Relaxed structures: Fm-3m LiCl(100) on P-3m1 PtS2(0001)

5 cells of LiCl(100) on 6 of PtS2(0001), with [011] along [11-20]; the film is strained by +2.8% and −1.1% in the plane and −0.4% along its normal. The learned potential PET-MAD placed the film on the substrate, for up to three pairs of terminations. DFT then relaxed up to 6 Å on each side of the interface, with the rest of the substrate held and the rest of the film rigid, and the same atoms of each slab alone.

The interface (40 Cl, 40 Li, 30 Pt and 60 S atoms), relaxed in r2SCAN+rVV10:
170
Lattice="3.5561 0 0 0 18.4782 0 0 0 57.6" pbc="T T F"
S 1.774 1.02 6.955
S 3.552 4.1 6.955
S 1.774 7.179 6.955
S 3.552 10.259 6.955
S 1.774 13.339 6.955
S 3.552 16.419 6.955
Pt 1.774 3.072 8.192
Pt 3.552 6.152 8.192
Pt 1.774 9.232 8.192
Pt 3.552 12.311 8.192
Pt 1.774 15.391 8.192
Pt 3.552 18.471 8.192
S 3.552 2.048 9.405
S 1.774 5.128 9.405
S 3.552 8.208 9.405
S 1.774 11.287 9.405
S 3.552 14.367 9.405
S 1.774 17.447 9.405
S 1.778 1.027 12.038
S 0 4.106 12.038
S 1.778 7.186 12.038
S 0 10.266 12.038
S 1.778 13.345 12.038
S 0 16.425 12.038
Pt 0 0 13.264
Pt 1.778 3.08 13.264
Pt 0 6.159 13.264
Pt 1.778 9.239 13.264
Pt 0 12.319 13.264
Pt 1.778 15.399 13.264
S 0 2.053 14.489
S 1.778 5.133 14.489
S 0 8.213 14.489
S 1.778 11.292 14.489
S 0 14.372 14.489
S 1.778 17.452 14.489
S 1.778 1.027 17.132
S 0 4.106 17.132
S 1.778 7.186 17.132
S 0 10.266 17.132
S 1.778 13.345 17.132
S 0 16.425 17.132
Pt 0 0 18.357
Pt 1.778 3.08 18.357
Pt 0 6.159 18.357
Pt 1.778 9.239 18.357
Pt 0 12.319 18.357
Pt 1.778 15.399 18.357
S 0 2.053 19.582
S 1.778 5.133 19.582
S 0 8.213 19.582
S 1.778 11.292 19.582
S 0 14.372 19.582
S 1.778 17.452 19.582
S 1.778 1.027 22.226
S 0 4.106 22.226
S 1.778 7.186 22.226
S 0 10.266 22.226
S 1.778 13.345 22.226
S 0 16.425 22.226
Pt 0 0 23.451
Pt 1.778 3.08 23.451
Pt 0 6.159 23.451
Pt 1.778 9.239 23.451
Pt 0 12.319 23.451
Pt 1.778 15.399 23.451
S 0 2.053 24.676
S 1.778 5.133 24.676
S 0 8.213 24.676
S 1.778 11.292 24.676
S 0 14.372 24.676
S 1.778 17.452 24.676
S 3.556 10.249 27.21
S 1.779 13.367 27.204
S 1.777 7.148 27.325
S 3.555 16.463 27.3
S 1.778 1.05 27.411
S 0 4.092 27.426
Pt 1.778 9.249 28.45
Pt 0.001 12.32 28.402
Pt 1.777 15.394 28.473
Pt 3.556 6.17 28.586
Pt 0 18.472 28.598
Pt 1.778 3.082 28.655
S 1.779 11.317 29.646
S 0 8.277 29.72
S 3.555 14.332 29.668
S 1.779 17.396 29.795
S 0 2.025 29.871
S 1.778 5.177 29.858
Cl 0.012 0.09 32.905
Cl 0.013 3.775 32.893
Cl 0.011 11.16 32.877
Li 1.791 5.599 33.02
Cl 0.015 7.436 32.961
Cl 0.016 14.89 32.978
Li 1.792 16.74 33.044
Li 1.79 1.931 33.056
Li 1.788 9.306 33.063
Li 1.787 13.016 33.072
Li 0.012 0.085 35.438
Li 0.012 3.784 35.436
Li 0.013 7.451 35.445
Li 0.013 11.164 35.429
Cl 1.791 1.933 35.474
Cl 1.792 5.607 35.481
Cl 1.792 9.322 35.478
Cl 1.792 13.005 35.482
Li 0.013 14.883 35.452
Cl 1.792 16.73 35.489
Cl 0.013 0.081 37.996
Li 1.791 1.929 37.996
Cl 0.013 3.776 37.996
Li 1.791 5.624 37.996
Cl 0.013 7.472 37.996
Li 1.791 9.32 37.996
Cl 0.013 11.168 37.996
Li 1.791 13.015 37.996
Cl 0.013 14.863 37.996
Li 1.791 16.711 37.996
Li 0.013 0.081 40.527
Cl 1.791 1.929 40.527
Li 0.013 3.776 40.527
Cl 1.791 5.624 40.527
Li 0.013 7.472 40.527
Cl 1.791 9.32 40.527
Li 0.013 11.168 40.527
Cl 1.791 13.015 40.527
Li 0.013 14.863 40.527
Cl 1.791 16.711 40.527
Cl 0.013 0.081 43.058
Li 1.791 1.929 43.058
Cl 0.013 3.776 43.058
Li 1.791 5.624 43.058
Cl 0.013 7.472 43.058
Li 1.791 9.32 43.058
Cl 0.013 11.168 43.058
Li 1.791 13.015 43.058
Cl 0.013 14.863 43.058
Li 1.791 16.711 43.058
Li 0.013 0.081 45.588
Cl 1.791 1.929 45.588
Li 0.013 3.776 45.588
Cl 1.791 5.624 45.588
Li 0.013 7.472 45.588
Cl 1.791 9.32 45.588
Li 0.013 11.168 45.588
Cl 1.791 13.015 45.588
Li 0.013 14.863 45.588
Cl 1.791 16.711 45.588
Cl 0.013 0.078 48.091
Cl 0.013 3.773 48.091
Cl 0.013 7.469 48.091
Cl 0.013 11.164 48.091
Cl 0.013 14.86 48.091
Li 1.801 1.935 48.156
Li 1.801 5.631 48.156
Li 1.801 9.326 48.156
Li 1.801 13.022 48.156
Li 1.801 16.718 48.156
Li 0.016 0.084 50.509
Li 0.016 3.78 50.509
Li 0.016 7.476 50.509
Li 0.016 11.171 50.509
Li 0.016 14.867 50.509
Cl 1.794 1.926 50.683
Cl 1.794 5.621 50.683
Cl 1.794 9.317 50.683
Cl 1.794 13.013 50.683
Cl 1.794 16.708 50.683

The strained slab of Fm-3m LiCl(100) alone (40 Cl and 40 Li atoms), relaxed in r2SCAN+rVV10:
80
Lattice="3.5561 0 0 0 18.4782 0 0 0 32" pbc="T T F"
Cl 0.012 0.079 7.112
Cl 0.023 3.775 7.111
Cl 0.009 7.471 7.118
Cl 0.019 11.166 7.119
Cl 0.013 14.863 7.115
Li 1.805 1.93 7.292
Li 1.793 5.616 7.295
Li 1.799 9.319 7.292
Li 1.803 13.025 7.295
Li 1.785 16.719 7.293
Li 0.008 0.088 9.629
Li 0.027 3.788 9.633
Li 0.026 7.483 9.623
Li 0.018 11.172 9.62
Li 0.004 14.865 9.631
Cl 1.795 1.928 9.7
Cl 1.792 5.621 9.7
Cl 1.792 9.32 9.7
Cl 1.795 13.017 9.7
Cl 1.794 16.712 9.7
Cl 0.015 0.083 12.201
Li 1.793 1.931 12.201
Cl 0.015 3.779 12.201
Li 1.793 5.627 12.201
Cl 0.015 7.474 12.201
Li 1.793 9.322 12.201
Cl 0.015 11.17 12.201
Li 1.793 13.018 12.201
Cl 0.015 14.866 12.201
Li 1.793 16.713 12.201
Li 0.015 0.083 14.732
Cl 1.793 1.931 14.732
Li 0.015 3.779 14.732
Cl 1.793 5.627 14.732
Li 0.015 7.474 14.732
Cl 1.793 9.322 14.732
Li 0.015 11.17 14.732
Cl 1.793 13.018 14.732
Li 0.015 14.866 14.732
Cl 1.793 16.713 14.732
Cl 0.015 0.083 17.263
Li 1.793 1.931 17.263
Cl 0.015 3.779 17.263
Li 1.793 5.627 17.263
Cl 0.015 7.474 17.263
Li 1.793 9.322 17.263
Cl 0.015 11.17 17.263
Li 1.793 13.018 17.263
Cl 0.015 14.866 17.263
Li 1.793 16.713 17.263
Li 0.015 0.083 19.794
Cl 1.793 1.931 19.794
Li 0.015 3.779 19.794
Cl 1.793 5.627 19.794
Li 0.015 7.474 19.794
Cl 1.793 9.322 19.794
Li 0.015 11.17 19.794
Cl 1.793 13.018 19.794
Li 0.015 14.866 19.794
Cl 1.793 16.713 19.794
Cl 0.015 0.08 22.296
Cl 0.015 3.776 22.296
Cl 0.015 7.471 22.296
Cl 0.015 11.167 22.296
Cl 0.015 14.863 22.296
Li 1.803 1.938 22.362
Li 1.803 5.633 22.362
Li 1.803 9.329 22.362
Li 1.803 13.024 22.362
Li 1.803 16.72 22.362
Li 0.017 0.087 24.715
Li 0.017 3.782 24.715
Li 0.017 7.478 24.715
Li 0.017 11.174 24.715
Li 0.017 14.869 24.715
Cl 1.795 1.928 24.889
Cl 1.795 5.624 24.889
Cl 1.795 9.319 24.889
Cl 1.795 13.015 24.889
Cl 1.795 16.711 24.889
